Relaxed structures: P63/mmc Ho(0001) on P42/mnm IrO2(110)

7 cells of Ho(0001) on 4 of IrO2(110), with [1-100] along [001]; the film is strained by +1.5% and +0.5% in the plane and −0.8% along its normal. The learned potential PET-MAD placed the film on the substrate, for up to three pairs of terminations. DFT then relaxed up to 6 Å on each side of the interface, with the rest of the substrate held and the rest of the film rigid, and the same atoms of each slab alone.

The interface (Ho35Ir32O64), relaxed in r2SCAN+rVV10:
131
Lattice="-6.3177 0 0 -3.1588 -12.6435 0 0 0 38.4" pbc="T T F"
O -6.318 -12.625 6.871
O -3.159 -12.625 6.871
O -6.318 -6.303 6.871
O -3.159 -6.303 6.871
Ir -7.897 -12.626 8.018
Ir -4.738 -12.626 8.018
O -7.897 -10.668 7.984
O -4.738 -10.668 7.984
O -7.897 -8.263 7.978
O -4.738 -8.263 7.978
Ir -4.738 -6.304 8.018
Ir -1.579 -6.304 8.018
O -4.738 -4.347 7.984
O -1.579 -4.347 7.984
O -4.738 -1.941 7.978
O -1.579 -1.941 7.978
Ir -6.318 -9.465 8.104
Ir -3.159 -9.465 8.104
Ir -6.318 -3.143 8.104
Ir -3.159 -3.143 8.104
O -6.318 -12.631 9.27
O -3.159 -12.631 9.27
O -6.318 -6.309 9.27
O -3.159 -6.309 9.27
O -6.318 -9.501 10.021
O -3.159 -9.501 10.021
O -6.318 -3.18 10.021
O -3.159 -3.18 10.021
O -7.898 -11.432 11.216
O -4.739 -11.432 11.216
Ir -7.897 -9.485 11.219
Ir -4.739 -9.485 11.219
O -7.897 -7.538 11.207
O -4.738 -7.538 11.207
Ir -6.317 -6.323 11.214
Ir -3.159 -6.323 11.214
O -4.739 -5.111 11.216
O -1.58 -5.111 11.216
Ir -4.739 -3.163 11.219
Ir -1.58 -3.163 11.219
O -4.738 -1.217 11.207
O -1.579 -1.217 11.207
Ir -6.317 -0.001 11.214
Ir -3.158 -0.001 11.214
O -6.318 -9.483 12.439
O -3.159 -9.483 12.439
O -6.318 -3.161 12.439
O -3.159 -3.161 12.439
O -6.318 -6.322 13.182
O -3.159 -6.322 13.182
O -3.159 0 13.182
O 0 0 13.182
O -7.898 -10.701 14.369
O -4.739 -10.701 14.372
Ir -6.315 -9.486 14.37
Ir -3.161 -9.485 14.37
O -7.898 -8.267 14.389
O -4.739 -8.268 14.376
Ir -4.738 -6.316 14.392
Ir -1.579 -6.317 14.392
O -4.742 -4.369 14.406
O -1.581 -4.369 14.393
Ir -6.324 -3.154 14.393
Ir -3.156 -3.157 14.393
O -4.74 -1.945 14.399
O -1.583 -1.944 14.383
Ir -4.736 -0.003 14.406
Ir -1.58 -0.003 14.394
O -6.324 -6.304 15.59
O -3.152 -6.302 15.588
O -3.134 -0.01 15.605
O -0.023 -0.009 15.606
O -6.302 -9.53 16.311
O -3.168 -9.515 16.311
O -6.346 -3.104 16.369
O -3.131 -3.102 16.37
Ir -4.735 -9.521 17.509
Ir -7.893 -9.424 17.468
Ir -4.739 -3.149 17.515
O -7.897 -11.401 17.571
O -4.74 -7.535 17.585
O -4.738 -5.105 17.641
Ir -1.579 -3.15 17.619
O -4.735 -1.185 17.613
O -7.895 -7.495 17.672
Ir -6.304 -6.309 17.724
Ir -3.172 -6.308 17.723
O -1.578 -5.102 17.736
Ir -9.459 -12.623 17.792
Ir -6.333 -12.62 17.792
O -4.735 -11.42 17.946
O -1.579 -1.204 18.059
O -6.363 -9.389 18.904
O -3.098 -9.361 18.911
O -6.235 -3.205 19.026
O -3.239 -3.2 18.993
Ho -7.921 -10.848 19.738
Ho -4.745 -8.188 19.794
Ho -7.903 -7.139 19.823
Ho -4.745 -4.91 19.805
Ho -4.749 -1.502 19.782
Ho -4.767 -12.405 19.973
Ho -1.608 -3.389 20.374
Ho -9 -12.388 22.996
Ho -5.909 -10.454 23.001
Ho -2.76 -8.816 23.022
Ho -5.917 -6.845 22.995
Ho -2.755 -5.259 23.017
Ho -2.705 -1.474 23.044
Ho -5.768 -3.3 23.116
Ho -4.781 -12.349 25.772
Ho -7.94 -10.543 25.772
Ho -4.781 -8.737 25.772
Ho -7.94 -6.931 25.772
Ho -4.781 -5.124 25.772
Ho -1.622 -3.318 25.772
Ho -4.781 -1.512 25.772
Ho -8.999 -12.352 28.624
Ho -5.84 -10.545 28.624
Ho -2.682 -8.739 28.624
Ho -5.84 -6.933 28.624
Ho -2.682 -5.127 28.624
Ho -5.84 -3.321 28.624
Ho -2.682 -1.514 28.624
Ho -4.776 -12.363 31.36
Ho -7.935 -10.556 31.36
Ho -4.776 -8.75 31.36
Ho -7.935 -6.944 31.36
Ho -4.776 -5.138 31.36
Ho -1.617 -3.332 31.36
Ho -4.776 -1.525 31.36

The strained slab of P63/mmc Ho(0001) alone (Ho35), relaxed in r2SCAN+rVV10:
35
Lattice="-6.3177 0 0 -3.1588 -12.6435 0 0 0 25.6" pbc="T T F"
Ho -4.722 -12.426 7.351
Ho -7.881 -10.619 7.354
Ho -4.721 -8.813 7.351
Ho -7.881 -7.008 7.353
Ho -4.722 -5.2 7.352
Ho -1.562 -3.395 7.353
Ho -4.722 -1.589 7.353
Ho -8.955 -12.428 10.043
Ho -5.796 -10.622 10.042
Ho -2.637 -8.816 10.043
Ho -5.797 -7.01 10.042
Ho -2.638 -5.204 10.042
Ho -5.796 -3.398 10.043
Ho -2.637 -1.591 10.042
Ho -4.734 -12.428 12.81
Ho -7.893 -10.622 12.81
Ho -4.734 -8.816 12.81
Ho -7.893 -7.01 12.81
Ho -4.734 -5.203 12.81
Ho -1.575 -3.397 12.81
Ho -4.734 -1.591 12.81
Ho -8.952 -12.431 15.662
Ho -5.793 -10.625 15.662
Ho -2.635 -8.818 15.662
Ho -5.793 -7.012 15.662
Ho -2.635 -5.206 15.662
Ho -5.793 -3.4 15.662
Ho -2.635 -1.594 15.662
Ho -4.73 -12.442 18.398
Ho -7.888 -10.636 18.398
Ho -4.73 -8.829 18.398
Ho -7.888 -7.023 18.398
Ho -4.73 -5.217 18.398
Ho -1.571 -3.411 18.398
Ho -4.73 -1.605 18.398
